Relaxed crystal structures

CaCe4N6 (C2/m), relaxed in r2SCAN:
{"group": "C2/m", "cell": {"a": 6.086, "b": 10.728, "c": 6.038, "beta": 107.77}, "sites": [["Ca", "2c", 0, 0, 0.5], ["Ce", "4g", 0, 0.1627, 0], ["Ce", "4h", 0, 0.3419, 0.5], ["N", "4i", 0.218, 0, 0.249], ["N", "8j", 0.2704, 0.2962, 0.264]]}

Sr2Ce4HfN8 (I4/mmm), relaxed in r2SCAN:
{"group": "I4/mmm", "cell": {"a": 7.205, "c": 9.604}, "sites": [["Hf", "2a", 0, 0, 0], ["Sr", "4c", 0, 0.5, 0], ["Ce", "8f", 0.25, 0.25, 0.25], ["N", "4d", 0, 0.5, 0.25], ["N", "4e", 0, 0, 0.2292], ["N", "8h", 0.2171, 0.2171, 0]]}

Ca2Ce4HfN8 (I4/mmm), relaxed in r2SCAN:
{"group": "I4/mmm", "cell": {"a": 7.11, "c": 9.357}, "sites": [["Hf", "2a", 0, 0, 0], ["Ca", "4c", 0, 0.5, 0], ["Ce", "8f", 0.25, 0.25, 0.25], ["N", "4d", 0, 0.5, 0.25], ["N", "4e", 0, 0, 0.2309], ["N", "8h", 0.22, 0.22, 0]]}

Ca6FeCrN6 (P-6), relaxed in r2SCAN:
{"group": "P-6", "cell": {"a": 7.225, "c": 4.957}, "sites": [["Ca", "3j", 0.3613, 0.2746, 0], ["Ca", "3k", 0.6361, 0.7185, 0.5], ["Cr", "1c", "1/3", "2/3", 0], ["Fe", "1f", "2/3", "1/3", 0.5], ["N", "3j", 0.1115, 0.4159, 0], ["N", "3k", 0.9012, 0.6074, 0.5]]}

Ca5EuMn2N6 (Pm), relaxed in r2SCAN:
{"group": "Pm", "cell": {"a": 7.235, "b": 4.991, "c": 7.242, "beta": 120.27}, "sites": [["Eu", "1a", 0.362, 0, 0.269], ["Ca", "1a", 0.7319, 0, 0.09], ["Ca", "1a", 0.9116, 0, 0.6383], ["Ca", "1b", 0.6443, 0.5, 0.7312], ["Ca", "1b", 0.2747, 0.5, 0.9024], ["Ca", "1b", 0.0883, 0.5, 0.3664], ["Mn", "1a", 0.3351, 0, 0.6681], ["Mn", "1b", 0.6669, 0.5, 0.3315], ["N", "1a", 0.1121, 0, 0.4041], ["N", "1a", 0.5956, 0, 0.7018], ["N", "1a", 0.2959, 0, 0.8903], ["N", "1b", 0.8925, 0.5, 0.5897], ["N", "1b", 0.4077, 0.5, 0.2931], ["N", "1b", 0.7055, 0.5, 0.1107]]}

Ca3MnN3 (R-3), relaxed in r2SCAN:
{"group": "R-3", "cell": {"a": 9.042, "c": 9.297}, "sites": [["Ca", "18f", 0.3916, 0.1118, -0.004], ["Mn", "6c", 0, 0, 0.1419], ["N", "18f", 0.0452, 0.2127, 0.1818]]}

Ca6FeCrN6 (Amm2), relaxed in r2SCAN:
{"group": "Amm2", "cell": {"a": 4.999, "b": 8.509, "c": 10.065}, "sites": [["Ca", "2a", 0, 0, 0.1078], ["Ca", "4d", 0, 0.219, 0.3821], ["Cr", "2a", 0, 0, 0.695], ["N", "2a", 0, 0, 0.8768], ["N", "4d", 0, 0.191, 0.6289], ["Ca", "2b", 0.5, 0, 0.8912], ["Ca", "4e", 0.5, 0.2174, 0.6199], ["Fe", "2b", 0.5, 0, 0.3057], ["N", "2b", 0.5, 0, 0.1263], ["N", "4e", 0.5, 0.1988, 0.3687]]}

Ca6FeCrN6 (R3), relaxed in r2SCAN:
{"group": "R3", "cell": {"a": 9.104, "c": 9.088}, "sites": [["Ca", "9b", 0.3882, 0.1072, 0.0038], ["Ca", "9b", 0.6147, 0.8957, -0.004], ["Cr", "3a", 0, 0, 0.1229], ["Fe", "3a", 0, 0, 0.872], ["N", "9b", 0.0424, 0.2063, 0.1848], ["N", "9b", 0.9503, 0.7788, 0.813]]}

Ca6CoVN6 (R3), relaxed in r2SCAN:
{"group": "R3", "cell": {"a": 9.111, "c": 9.067}, "sites": [["Ca", "9b", 0.3911, 0.1102, 0.004], ["Ca", "9b", 0.6151, 0.8967, -0.005], ["V", "3a", 0, 0, 0.1157], ["Co", "3a", 0, 0, 0.8678], ["N", "9b", 0.0415, 0.205, 0.1826], ["N", "9b", 0.9496, 0.7774, 0.8125]]}

Ca6CrRuN6 (R3), relaxed in r2SCAN:
{"group": "R3", "cell": {"a": 9.054, "c": 9.222}, "sites": [["Ca", "9b", 0.3947, 0.1137, -0.0036], ["Ca", "9b", 0.6033, 0.8855, 0.004], ["Cr", "3a", 0, 0, 0.1196], ["Ru", "3a", 0, 0, 0.8772], ["N", "9b", 0.04, 0.2049, 0.1822], ["N", "9b", 0.9534, 0.7783, 0.8168]]}
